Relaxed structures: Fd-3m LaRu2(100) on Fm-3m LiCl(100)

4 cells of LaRu2(100) on 9 of LiCl(100), with [01-1] along [011]; the film is strained by −0.4% and −0.4% in the plane and +1.3% along its normal. The learned potential PET-MAD placed the film on the substrate, for up to three pairs of terminations. DFT then relaxed up to 6 Å on each side of the interface, with the rest of the substrate held and the rest of the film rigid, and the same atoms of each slab alone.

The interface (72 Cl, 28 La, 72 Li and 56 Ru atoms), relaxed in r2SCAN+rVV10:
228
Lattice="10.7818 0 0 0 10.7818 0 0 0 46.08" pbc="T T F"
Cl 0.003 3.591 6.59
Cl 3.597 3.591 6.59
Cl 7.191 3.591 6.59
Cl 0.003 7.185 6.59
Cl 3.597 7.185 6.59
Cl 7.191 7.185 6.59
Cl 0.003 10.779 6.59
Cl 3.597 10.779 6.59
Cl 7.191 10.779 6.59
Li 1.8 1.8 6.766
Li 5.394 1.8 6.766
Li 8.988 1.8 6.766
Li 1.8 5.394 6.766
Li 5.394 5.394 6.766
Li 8.988 5.394 6.766
Li 1.8 8.988 6.766
Li 5.394 8.988 6.766
Li 8.988 8.988 6.766
Li 0.009 0.006 9.13
Li 3.603 0.006 9.13
Li 7.197 0.006 9.13
Li 0.009 3.6 9.13
Li 3.603 3.6 9.13
Li 7.197 3.6 9.13
Li 0.009 7.194 9.13
Li 3.603 7.194 9.13
Li 7.197 7.194 9.13
Cl 1.797 1.794 9.196
Cl 5.391 1.794 9.196
Cl 8.985 1.794 9.196
Cl 1.797 5.388 9.196
Cl 5.391 5.388 9.196
Cl 8.985 5.388 9.196
Cl 1.797 8.982 9.196
Cl 5.391 8.982 9.196
Cl 8.985 8.982 9.196
Cl 0 0 11.715
Cl 3.594 0 11.715
Cl 7.188 0 11.715
Li 1.797 1.797 11.715
Li 5.391 1.797 11.715
Li 8.985 1.797 11.715
Cl 0 3.594 11.715
Cl 3.594 3.594 11.715
Cl 7.188 3.594 11.715
Li 1.797 5.391 11.715
Li 5.391 5.391 11.715
Li 8.985 5.391 11.715
Cl 0 7.188 11.715
Cl 3.594 7.188 11.715
Cl 7.188 7.188 11.715
Li 1.797 8.985 11.715
Li 5.391 8.985 11.715
Li 8.985 8.985 11.715
Li 0 0 14.256
Li 3.594 0 14.256
Li 7.188 0 14.256
Cl 1.797 1.797 14.256
Cl 5.391 1.797 14.256
Cl 8.985 1.797 14.256
Li 0 3.594 14.256
Li 3.594 3.594 14.256
Li 7.188 3.594 14.256
Cl 1.797 5.391 14.256
Cl 5.391 5.391 14.256
Cl 8.985 5.391 14.256
Li 0 7.188 14.256
Li 3.594 7.188 14.256
Li 7.188 7.188 14.256
Cl 1.797 8.985 14.256
Cl 5.391 8.985 14.256
Cl 8.985 8.985 14.256
Cl 0 0 16.797
Cl 3.594 0 16.797
Cl 7.188 0 16.797
Li 1.797 1.797 16.797
Li 5.391 1.797 16.797
Li 8.985 1.797 16.797
Cl 0 3.594 16.797
Cl 3.594 3.594 16.797
Cl 7.188 3.594 16.797
Li 1.797 5.391 16.797
Li 5.391 5.391 16.797
Li 8.985 5.391 16.797
Cl 0 7.188 16.797
Cl 3.594 7.188 16.797
Cl 7.188 7.188 16.797
Li 1.797 8.985 16.797
Li 5.391 8.985 16.797
Li 8.985 8.985 16.797
Li 0 0 19.339
Li 3.594 0 19.339
Li 7.188 0 19.339
Cl 1.797 1.797 19.339
Cl 5.391 1.797 19.339
Cl 8.985 1.797 19.339
Li 0 3.594 19.339
Li 3.594 3.594 19.339
Li 7.188 3.594 19.339
Cl 1.797 5.391 19.339
Cl 5.391 5.391 19.339
Cl 8.985 5.391 19.339
Li 0 7.188 19.339
Li 3.594 7.188 19.339
Li 7.188 7.188 19.339
Cl 1.797 8.985 19.339
Cl 5.391 8.985 19.339
Cl 8.985 8.985 19.339
Cl 7.206 0.003 21.733
Cl 3.567 0.028 21.843
Li 5.365 1.823 21.801
Li 9.018 1.838 21.815
Li 1.776 1.854 21.805
Cl 7.192 3.595 21.803
Cl 0.003 0.028 21.923
Cl 3.582 3.557 21.934
Cl 10.774 3.57 21.919
Li 9.025 5.427 21.938
Cl 3.593 7.17 21.948
Cl 7.199 7.193 21.916
Li 1.799 8.932 21.936
Li 5.381 8.919 21.875
Li 9.002 8.925 21.9
Li 1.779 5.372 21.99
Li 5.374 5.412 21.956
Cl 0.001 7.199 21.956
Li 7.155 0.015 23.994
Li 7.16 3.502 24.145
Li 3.698 0.022 24.219
Li 10.679 0.024 24.36
Cl 5.482 1.729 24.357
Cl 8.832 1.753 24.437
Cl 5.436 9.113 24.355
Cl 1.78 5.229 24.504
Cl 5.471 5.278 24.478
Cl 8.902 5.379 24.502
Cl 1.832 9.086 24.469
Li 3.779 3.485 24.639
Li 7.129 7.304 24.64
Cl 8.892 9.143 24.561
Cl 1.844 1.646 24.839
Li 3.822 7.232 24.77
Li 10.443 3.546 24.948
Li 0.069 7.18 24.932
Ru 5.734 2.139 27.14
Ru 8.474 2.405 27.056
Ru 2.967 2.277 27.179
La 7.462 4.862 27.25
Ru 0.449 2.177 27.342
La 2.048 4.897 27.438
Ru 9.201 7.524 27.401
La 2.044 10.168 27.407
La 7.462 10.185 27.383
Ru 6.537 7.419 27.511
Ru 1.188 7.516 27.499
Ru 3.757 7.49 27.596
Ru 4.66 0.683 28.732
Ru 10.006 0.68 28.767
Ru 4.693 3.529 28.764
Ru 10.026 3.627 28.81
Ru 10.201 5.987 28.923
Ru 4.845 9.134 28.914
Ru 10.217 9.111 28.874
Ru 4.787 5.87 28.993
La 7.334 2.17 29.794
La 1.952 2.171 29.875
La 2.089 7.526 30.044
La 7.549 7.508 29.955
Ru 3.256 10.31 30.743
Ru 8.64 10.32 30.725
Ru 3.308 4.835 30.83
Ru 8.681 4.79 30.791
Ru 6.218 4.861 30.817
Ru 0.809 10.202 30.756
Ru 6.208 10.21 30.764
Ru 0.771 4.845 30.852
La 10.051 2.136 31.783
La 4.682 2.151 31.769
La 4.736 7.585 31.849
La 10.103 7.573 31.848
Ru 1.956 0.786 32.824
Ru 7.347 0.786 32.824
Ru 2.007 3.541 32.817
Ru 7.398 3.541 32.817
Ru 1.956 6.177 32.824
Ru 7.347 6.177 32.824
Ru 2.007 8.932 32.817
Ru 7.398 8.932 32.817
La 4.671 4.864 33.837
La 10.062 4.864 33.837
La 4.671 10.255 33.837
La 10.062 10.255 33.837
Ru 0.698 2.158 34.71
Ru 3.346 2.192 34.746
Ru 6.088 2.158 34.71
Ru 8.736 2.192 34.746
Ru 0.698 7.549 34.71
Ru 6.088 7.549 34.71
Ru 3.346 7.583 34.746
Ru 8.736 7.583 34.746
La 1.984 4.88 35.695
La 7.375 4.88 35.695
La 1.984 10.271 35.695
La 7.375 10.271 35.695
Ru 4.696 0.827 36.671
Ru 10.087 0.827 36.671
Ru 4.696 6.218 36.671
Ru 10.087 6.218 36.671
Ru 4.691 3.363 36.799
Ru 10.082 3.363 36.799
Ru 4.691 8.754 36.799
Ru 10.082 8.754 36.799
La 2.003 2.199 37.702
La 7.394 2.199 37.702
La 2.003 7.589 37.702
La 7.394 7.589 37.702
Ru 0.743 4.797 38.485
Ru 3.3 4.763 38.465
Ru 6.134 4.797 38.485
Ru 8.691 4.763 38.465
Ru 0.743 10.188 38.485
Ru 3.3 10.154 38.465
Ru 6.134 10.188 38.485
Ru 8.691 10.154 38.465
La 4.719 1.233 39.66
La 10.11 1.233 39.66
La 4.719 6.624 39.66
La 10.11 6.624 39.66

The strained slab of Fd-3m LaRu2(100) alone (28 La and 56 Ru atoms), relaxed in r2SCAN+rVV10:
84
Lattice="10.7818 0 0 0 10.7818 0 0 0 25.6" pbc="T T F"
La 2.084 5.078 6.592
La 7.481 5.074 6.587
Ru 3.962 7.721 6.648
Ru 9.347 7.73 6.648
La 2.04 10.335 6.568
La 7.434 10.335 6.579
Ru 0.556 2.34 6.74
Ru 3.046 2.313 6.68
Ru 5.946 2.327 6.739
Ru 8.437 2.329 6.682
Ru 6.7 7.718 6.68
Ru 1.302 7.767 6.674
Ru 4.689 0.83 8.114
Ru 10.086 0.842 8.114
Ru 4.697 3.827 8.113
Ru 10.085 3.839 8.119
Ru 4.891 6.157 8.171
Ru 10.297 6.172 8.163
Ru 4.871 9.271 8.194
Ru 10.244 9.284 8.203
La 2 2.307 9.237
La 7.39 2.297 9.238
La 2.211 7.716 9.236
La 7.602 7.698 9.238
Ru 3.316 4.971 10.064
Ru 8.708 4.955 10.059
Ru 0.88 5.071 10.079
Ru 6.274 5.063 10.082
Ru 0.863 10.341 10.105
Ru 6.248 10.334 10.1
Ru 3.321 10.421 10.079
Ru 8.713 10.403 10.09
La 4.727 2.317 11.112
La 10.119 2.315 11.113
La 4.794 7.7 11.147
La 10.185 7.695 11.147
Ru 2.019 0.943 12.139
Ru 7.41 0.943 12.139
Ru 2.07 3.698 12.132
Ru 7.461 3.698 12.132
Ru 2.019 6.334 12.139
Ru 7.41 6.334 12.139
Ru 2.07 9.089 12.132
Ru 7.461 9.089 12.132
La 4.734 5.02 13.152
La 10.125 5.02 13.152
La 4.734 10.411 13.152
La 10.125 10.411 13.152
Ru 0.76 2.314 14.025
Ru 6.151 2.314 14.025
Ru 0.76 7.705 14.025
Ru 6.151 7.705 14.025
Ru 3.409 2.349 14.061
Ru 8.8 2.349 14.061
Ru 3.409 7.739 14.061
Ru 8.8 7.739 14.061
La 2.047 5.037 15.01
La 7.438 5.037 15.01
La 2.047 10.427 15.01
La 7.438 10.427 15.01
Ru 4.759 0.983 15.986
Ru 10.15 0.983 15.986
Ru 4.759 6.374 15.986
Ru 10.15 6.374 15.986
Ru 4.754 3.52 16.115
Ru 10.145 3.52 16.115
Ru 4.754 8.911 16.115
Ru 10.145 8.911 16.115
La 2.066 2.355 17.017
La 7.457 2.355 17.017
La 2.066 7.746 17.017
La 7.457 7.746 17.017
Ru 3.363 4.92 17.781
Ru 8.754 4.92 17.781
Ru 0.806 4.954 17.8
Ru 6.197 4.954 17.8
Ru 0.806 10.345 17.8
Ru 3.363 10.311 17.781
Ru 6.197 10.345 17.8
Ru 8.754 10.311 17.781
La 4.782 1.389 18.976
La 10.173 1.389 18.976
La 4.782 6.78 18.976
La 10.173 6.78 18.976

The interface (72 Cl, 28 La, 72 Li and 56 Ru atoms), relaxed in r2SCAN+rVV10:
228
Lattice="10.7818 0 0 0 10.7818 0 0 0 48" pbc="T T F"
Cl 0.003 3.591 7.433
Cl 3.597 3.591 7.433
Cl 7.191 3.591 7.433
Cl 0.003 7.185 7.433
Cl 3.597 7.185 7.433
Cl 7.191 7.185 7.433
Cl 0.003 10.779 7.433
Cl 3.597 10.779 7.433
Cl 7.191 10.779 7.433
Li 1.8 1.8 7.609
Li 5.394 1.8 7.609
Li 8.988 1.8 7.609
Li 1.8 5.394 7.609
Li 5.394 5.394 7.609
Li 8.988 5.394 7.609
Li 1.8 8.988 7.609
Li 5.394 8.988 7.609
Li 8.988 8.988 7.609
Li 0.009 0.006 9.974
Li 3.603 0.006 9.974
Li 7.197 0.006 9.974
Cl 1.797 1.794 10.04
Cl 5.391 1.794 10.04
Cl 8.985 1.794 10.04
Li 0.009 3.6 9.974
Li 3.603 3.6 9.974
Li 7.197 3.6 9.974
Cl 1.797 5.388 10.04
Cl 5.391 5.388 10.04
Cl 8.985 5.388 10.04
Li 0.009 7.194 9.974
Li 3.603 7.194 9.974
Li 7.197 7.194 9.974
Cl 1.797 8.982 10.04
Cl 5.391 8.982 10.04
Cl 8.985 8.982 10.04
Cl 0 0 12.559
Cl 3.594 0 12.559
Cl 7.188 0 12.559
Li 1.797 1.797 12.559
Li 5.391 1.797 12.559
Li 8.985 1.797 12.559
Cl 0 3.594 12.559
Cl 3.594 3.594 12.559
Cl 7.188 3.594 12.559
Li 1.797 5.391 12.559
Li 5.391 5.391 12.559
Li 8.985 5.391 12.559
Cl 0 7.188 12.559
Cl 3.594 7.188 12.559
Cl 7.188 7.188 12.559
Li 1.797 8.985 12.559
Li 5.391 8.985 12.559
Li 8.985 8.985 12.559
Li 0 0 15.1
Li 3.594 0 15.1
Li 7.188 0 15.1
Cl 1.797 1.797 15.1
Cl 5.391 1.797 15.1
Cl 8.985 1.797 15.1
Li 0 3.594 15.1
Li 3.594 3.594 15.1
Li 7.188 3.594 15.1
Cl 1.797 5.391 15.1
Cl 5.391 5.391 15.1
Cl 8.985 5.391 15.1
Li 0 7.188 15.1
Li 3.594 7.188 15.1
Li 7.188 7.188 15.1
Cl 1.797 8.985 15.1
Cl 5.391 8.985 15.1
Cl 8.985 8.985 15.1
Cl 0 0 17.641
Cl 3.594 0 17.641
Cl 7.188 0 17.641
Li 1.797 1.797 17.641
Li 5.391 1.797 17.641
Li 8.985 1.797 17.641
Cl 0 3.594 17.641
Cl 3.594 3.594 17.641
Cl 7.188 3.594 17.641
Li 1.797 5.391 17.641
Li 5.391 5.391 17.641
Li 8.985 5.391 17.641
Cl 0 7.188 17.641
Cl 3.594 7.188 17.641
Cl 7.188 7.188 17.641
Li 1.797 8.985 17.641
Li 5.391 8.985 17.641
Li 8.985 8.985 17.641
Li 0 0 20.183
Li 3.594 0 20.183
Li 7.188 0 20.183
Cl 1.797 1.797 20.183
Cl 5.391 1.797 20.183
Cl 8.985 1.797 20.183
Li 0 3.594 20.183
Li 3.594 3.594 20.183
Li 7.188 3.594 20.183
Cl 1.797 5.391 20.183
Cl 5.391 5.391 20.183
Cl 8.985 5.391 20.183
Li 0 7.188 20.183
Li 3.594 7.188 20.183
Li 7.188 7.188 20.183
Cl 1.797 8.985 20.183
Cl 5.391 8.985 20.183
Cl 8.985 8.985 20.183
Cl 0.009 7.172 22.629
Cl 3.604 0.009 22.718
Cl 10.78 0.034 22.725
Li 8.913 1.834 22.693
Cl 10.777 3.576 22.738
Li 1.857 5.34 22.683
Li 8.922 5.339 22.678
Cl 3.617 7.168 22.715
Cl 7.175 7.171 22.692
Li 8.97 9.012 22.706
Li 1.875 9.065 22.723
Li 5.346 9.069 22.715
Cl 7.199 0.018 22.781
Li 1.92 1.782 22.771
Cl 3.58 3.603 22.761
Cl 7.197 3.589 22.766
Li 5.394 5.263 22.806
Li 5.33 1.854 22.969
Li 10.774 7.382 24.903
Li 7.213 7.237 25.02
Li 10.729 3.55 25.066
Li 3.589 7.231 25.064
Li 10.772 10.66 25.116
Cl 8.995 8.955 25.24
Li 7.231 10.775 25.247
Cl 1.78 8.934 25.273
Cl 1.708 5.482 25.375
Cl 9.112 5.52 25.377
Cl 5.441 8.946 25.362
Cl 5.385 1.634 25.515
Cl 9.101 1.715 25.638
Cl 1.671 1.756 25.59
Cl 5.404 5.598 25.643
Li 3.069 10.587 26.612
Li 7.49 4.524 26.808
Li 3.255 4.325 26.85
La 0.147 6.03 28.055
La 0.1 1.762 28.166
La 5.533 8.082 28.234
La 5.82 1.666 28.325
Ru 1.471 9.889 29.224
Ru 9.417 4.142 29.37
Ru 1.764 4.411 29.376
Ru 6.986 4.374 29.392
Ru 9.74 9.73 29.357
Ru 3.923 10.073 29.369
Ru 4.441 4.51 29.511
Ru 7.184 9.866 29.507
La 2.641 7.257 30.209
La 2.776 1.815 30.258
La 8.127 6.986 30.27
La 8.279 1.661 30.507
Ru 0.092 0.434 31.129
Ru 10.759 8.269 31.065
Ru 5.486 0.352 31.201
Ru 5.343 2.993 31.194
Ru 0.159 3.095 31.209
Ru 10.777 5.69 31.212
Ru 5.331 6.04 31.155
Ru 5.411 8.628 31.29
La 2.643 9.912 32.244
La 8.074 4.357 32.289
La 2.724 4.568 32.279
La 8.206 9.686 32.294
Ru 6.725 1.652 33.233
Ru 9.584 1.673 33.246
Ru 1.341 1.833 33.184
Ru 4.162 1.821 33.179
Ru 6.762 7.043 33.166
Ru 9.535 7.054 33.204
Ru 1.336 7.239 33.15
Ru 4.078 7.19 33.153
La 0.012 4.444 34.167
La 5.403 4.444 34.167
La 0.012 9.835 34.167
La 5.403 9.835 34.167
Ru 2.74 0.421 35.094
Ru 8.131 0.421 35.094
Ru 2.69 3.057 35.101
Ru 8.081 3.057 35.101
Ru 2.74 5.812 35.094
Ru 8.131 5.812 35.094
Ru 2.69 8.448 35.101
Ru 8.081 8.448 35.101
La 0.029 1.742 36.145
La 5.42 1.742 36.145
La 0.029 7.133 36.145
La 5.42 7.133 36.145
Ru 1.513 4.419 37.077
Ru 4.012 4.449 37.106
Ru 6.904 4.419 37.077
Ru 9.403 4.449 37.106
Ru 1.513 9.81 37.077
Ru 4.012 9.84 37.106
Ru 6.904 9.81 37.077
Ru 9.403 9.84 37.106
La 2.755 1.74 37.988
La 8.146 1.74 37.988
La 2.755 7.131 37.988
La 8.146 7.131 37.988
Ru 0.046 0.235 39.049
Ru 5.437 0.235 39.049
Ru 0.061 3.248 39.044
Ru 5.452 3.248 39.044
Ru 0.046 5.626 39.049
Ru 5.437 5.626 39.049
Ru 0.061 8.639 39.044
Ru 5.452 8.639 39.044
Ru 1.545 1.748 40.48
Ru 4.105 1.736 40.492
Ru 6.936 1.748 40.48
Ru 9.496 1.736 40.492
La 2.724 4.441 40.507
La 8.115 4.441 40.507
Ru 1.545 7.139 40.48
Ru 4.105 7.127 40.492
Ru 6.936 7.139 40.48
Ru 9.496 7.127 40.492
La 2.724 9.832 40.507
La 8.115 9.832 40.507

The strained slab of Fd-3m LaRu2(100) alone (28 La and 56 Ru atoms), relaxed in r2SCAN+rVV10:
84
Lattice="10.7818 0 0 0 10.7818 0 0 0 25.6" pbc="T T F"
La 0.206 0.719 6.641
La 5.616 2.517 6.654
La 10.505 6.217 6.678
La 5.183 7.858 6.665
Ru 9.446 4.261 7.79
Ru 6.734 4.411 7.796
Ru 1.337 9.628 7.783
Ru 4.057 9.767 7.801
Ru 1.433 4.129 7.863
Ru 3.9 4.497 7.882
Ru 9.307 9.513 7.878
Ru 6.85 9.905 7.872
La 2.876 1.604 8.749
La 8.268 1.646 8.761
La 2.495 7.03 8.753
La 7.877 7.003 8.801
Ru 0.042 0.22 9.638
Ru 5.563 0.451 9.582
Ru 0.191 2.795 9.584
Ru 5.451 3.031 9.646
Ru 10.719 5.606 9.65
Ru 5.199 5.822 9.579
Ru 10.584 8.204 9.594
Ru 5.285 8.431 9.654
La 2.692 4.326 10.746
La 8.083 4.312 10.66
La 2.668 9.726 10.659
La 8.063 9.716 10.752
Ru 1.287 1.635 11.618
Ru 4.102 1.601 11.647
Ru 6.671 1.641 11.621
Ru 4.114 7.044 11.603
Ru 9.505 7.007 11.623
Ru 1.295 7.066 11.65
Ru 9.492 1.667 11.653
Ru 6.679 6.975 11.662
La 5.373 4.326 12.598
La 10.764 4.326 12.598
La 5.373 9.717 12.598
La 10.764 9.717 12.598
Ru 2.71 0.303 13.525
Ru 8.101 0.303 13.525
Ru 2.66 2.939 13.531
Ru 8.051 2.939 13.531
Ru 2.71 5.694 13.525
Ru 8.101 5.694 13.525
Ru 2.66 8.33 13.531
Ru 8.051 8.33 13.531
La 5.389 1.624 14.576
La 10.78 1.624 14.576
La 5.389 7.015 14.576
La 10.78 7.015 14.576
Ru 1.483 4.301 15.508
Ru 3.982 4.331 15.537
Ru 6.874 4.301 15.508
Ru 9.373 4.331 15.537
Ru 1.483 9.692 15.508
Ru 3.982 9.722 15.537
Ru 6.874 9.692 15.508
Ru 9.373 9.722 15.537
La 2.725 1.622 16.419
La 8.116 1.622 16.419
La 2.725 7.013 16.419
La 8.116 7.013 16.419
Ru 0.016 0.117 17.48
Ru 5.407 0.117 17.48
Ru 0.031 3.13 17.474
Ru 5.421 3.13 17.474
Ru 0.016 5.508 17.48
Ru 5.407 5.508 17.48
Ru 0.031 8.521 17.474
Ru 5.421 8.521 17.474
Ru 1.515 1.631 18.91
Ru 4.075 1.618 18.923
Ru 6.906 1.631 18.91
Ru 9.466 1.618 18.923
La 2.694 4.323 18.938
La 8.085 4.323 18.938
Ru 1.515 7.021 18.91
Ru 4.075 7.009 18.923
Ru 6.906 7.021 18.91
Ru 9.466 7.009 18.923
La 2.694 9.714 18.938
La 8.085 9.714 18.938

The interface (72 Cl, 28 La, 72 Li and 56 Ru atoms), relaxed in r2SCAN+rVV10:
228
Lattice="10.7818 0 0 0 10.7818 0 0 0 48" pbc="T T F"
Cl 0.003 3.591 7.427
Cl 3.597 3.591 7.427
Cl 7.191 3.591 7.427
Cl 0.003 7.185 7.427
Cl 3.597 7.185 7.427
Cl 7.191 7.185 7.427
Cl 0.003 10.779 7.427
Cl 3.597 10.779 7.427
Cl 7.191 10.779 7.427
Li 1.8 1.8 7.603
Li 5.394 1.8 7.603
Li 8.988 1.8 7.603
Li 1.8 5.394 7.603
Li 5.394 5.394 7.603
Li 8.988 5.394 7.603
Li 1.8 8.988 7.603
Li 5.394 8.988 7.603
Li 8.988 8.988 7.603
Li 0.009 0.006 9.967
Li 3.603 0.006 9.967
Li 7.197 0.006 9.967
Cl 1.797 1.794 10.033
Cl 5.391 1.794 10.033
Cl 8.985 1.794 10.033
Li 0.009 3.6 9.967
Li 3.603 3.6 9.967
Li 7.197 3.6 9.967
Cl 1.797 5.388 10.033
Cl 5.391 5.388 10.033
Cl 8.985 5.388 10.033
Li 0.009 7.194 9.967
Li 3.603 7.194 9.967
Li 7.197 7.194 9.967
Cl 1.797 8.982 10.033
Cl 5.391 8.982 10.033
Cl 8.985 8.982 10.033
Cl 0 0 12.552
Cl 3.594 0 12.552
Cl 7.188 0 12.552
Li 1.797 1.797 12.552
Li 5.391 1.797 12.552
Li 8.985 1.797 12.552
Cl 0 3.594 12.552
Cl 3.594 3.594 12.552
Cl 7.188 3.594 12.552
Li 1.797 5.391 12.552
Li 5.391 5.391 12.552
Li 8.985 5.391 12.552
Cl 0 7.188 12.552
Cl 3.594 7.188 12.552
Cl 7.188 7.188 12.552
Li 1.797 8.985 12.552
Li 5.391 8.985 12.552
Li 8.985 8.985 12.552
Li 0 0 15.093
Li 3.594 0 15.093
Li 7.188 0 15.093
Cl 1.797 1.797 15.093
Cl 5.391 1.797 15.093
Cl 8.985 1.797 15.093
Li 0 3.594 15.093
Li 3.594 3.594 15.093
Li 7.188 3.594 15.093
Cl 1.797 5.391 15.093
Cl 5.391 5.391 15.093
Cl 8.985 5.391 15.093
Li 0 7.188 15.093
Li 3.594 7.188 15.093
Li 7.188 7.188 15.093
Cl 1.797 8.985 15.093
Cl 5.391 8.985 15.093
Cl 8.985 8.985 15.093
Cl 0 0 17.634
Cl 3.594 0 17.634
Cl 7.188 0 17.634
Li 1.797 1.797 17.634
Li 5.391 1.797 17.634
Li 8.985 1.797 17.634
Cl 0 3.594 17.634
Cl 3.594 3.594 17.634
Cl 7.188 3.594 17.634
Li 1.797 5.391 17.634
Li 5.391 5.391 17.634
Li 8.985 5.391 17.634
Cl 0 7.188 17.634
Cl 3.594 7.188 17.634
Cl 7.188 7.188 17.634
Li 1.797 8.985 17.634
Li 5.391 8.985 17.634
Li 8.985 8.985 17.634
Li 0 0 20.176
Li 3.594 0 20.176
Li 7.188 0 20.176
Cl 1.797 1.797 20.176
Cl 5.391 1.797 20.176
Cl 8.985 1.797 20.176
Li 0 3.594 20.176
Li 3.594 3.594 20.176
Li 7.188 3.594 20.176
Cl 1.797 5.391 20.176
Cl 5.391 5.391 20.176
Cl 8.985 5.391 20.176
Li 0 7.188 20.176
Li 3.594 7.188 20.176
Li 7.188 7.188 20.176
Cl 1.797 8.985 20.176
Cl 5.391 8.985 20.176
Cl 8.985 8.985 20.176
Li 1.798 5.359 22.594
Cl 3.61 7.175 22.605
Cl 10.758 7.177 22.602
Li 1.798 9.106 22.612
Cl 3.605 0.003 22.712
Cl 10.773 0.005 22.712
Cl 3.597 3.575 22.733
Cl 10.772 3.579 22.731
Li 5.444 5.383 22.739
Li 8.925 5.384 22.727
Cl 7.19 0.016 22.8
Li 8.968 1.75 22.773
Li 5.406 1.75 22.772
Cl 7.188 3.616 22.811
Cl 7.191 7.218 22.782
Li 5.397 9.077 22.759
Li 8.98 9.082 22.757
Li 1.8 1.665 22.872
Li 0.084 7.165 24.877
Li 3.506 7.159 24.889
Li 0.114 3.623 25.101
Li 3.473 3.654 25.111
Cl 1.782 5.406 25.127
Cl 1.798 8.819 25.136
Li 7.195 7.285 25.293
Cl 5.29 5.504 25.375
Cl 9.073 5.521 25.408
Cl 5.301 8.912 25.403
Cl 9.092 8.924 25.433
Cl 5.387 1.9 25.456
Cl 8.985 1.917 25.466
Cl 1.799 1.819 25.555
Li 7.176 3.657 25.692
Li 7.179 0.216 26.013
Li 3.439 10.265 26.317
Li 0.199 10.261 26.353
Ru 1.84 8.401 27.611
Ru 1.895 5.463 27.77
Ru 7.267 5.521 27.843
La 4.492 7.28 28.036
La 9.938 7.286 28.041
Ru 7.195 9.092 27.979
La 4.329 2.261 28.217
La 10.032 2.256 28.244
Ru 0.526 10.012 29.226
Ru 3.06 10.025 29.202
Ru 8.924 10.031 29.314
Ru 5.436 10.054 29.284
Ru 5.794 4.526 29.382
Ru 0.411 4.557 29.391
Ru 3.335 4.68 29.497
Ru 8.737 4.669 29.489
La 7.137 1.875 30.264
La 7.133 7.304 30.264
La 1.761 1.88 30.393
La 1.744 7.235 30.375
Ru 4.493 0.659 31.202
Ru 9.843 0.659 31.198
Ru 4.493 8.602 31.181
Ru 9.809 8.587 31.19
Ru 4.358 3.17 31.344
Ru 9.744 3.153 31.344
Ru 9.737 6.039 31.319
Ru 4.38 6.061 31.307
La 1.653 4.575 32.346
La 7.044 4.584 32.3
La 1.748 9.961 32.26
La 7.138 9.971 32.263
Ru 3.134 1.845 33.228
Ru 8.525 1.845 33.228
Ru 3.134 7.235 33.228
Ru 8.525 7.235 33.228
Ru 0.366 1.906 33.27
Ru 5.757 1.906 33.27
Ru 0.366 7.297 33.27
Ru 5.757 7.297 33.27
La 4.406 4.57 34.248
La 9.797 4.57 34.248
La 4.406 9.961 34.248
La 9.797 9.961 34.248
Ru 1.743 0.547 35.175
Ru 7.134 0.547 35.175
Ru 1.693 3.183 35.182
Ru 7.084 3.183 35.182
Ru 1.743 5.938 35.175
Ru 7.134 5.938 35.175
Ru 1.693 8.574 35.182
Ru 7.084 8.574 35.182
La 4.403 1.874 36.174
La 9.794 1.874 36.174
La 4.403 7.264 36.174
La 9.794 7.264 36.174
Ru 0.59 4.559 37.098
Ru 5.98 4.559 37.098
Ru 0.59 9.949 37.098
Ru 5.98 9.949 37.098
Ru 3.075 4.575 37.187
Ru 8.466 4.575 37.187
Ru 3.075 9.966 37.187
Ru 8.466 9.966 37.187
La 1.717 1.867 38.197
La 7.108 1.867 38.197
La 1.717 7.258 38.197
La 7.108 7.258 38.197
Ru 4.498 0.378 39.024
Ru 9.889 0.378 39.024
Ru 4.503 3.358 39.018
Ru 9.894 3.358 39.018
Ru 4.498 5.769 39.024
Ru 9.889 5.769 39.024
Ru 4.503 8.749 39.018
Ru 9.894 8.749 39.018
La 1.821 4.563 40.296
La 7.212 4.563 40.296
La 1.821 9.954 40.296
La 7.212 9.954 40.296
Ru 3.46 1.866 40.535
Ru 8.851 1.866 40.535
Ru 3.46 7.257 40.535
Ru 8.851 7.257 40.535
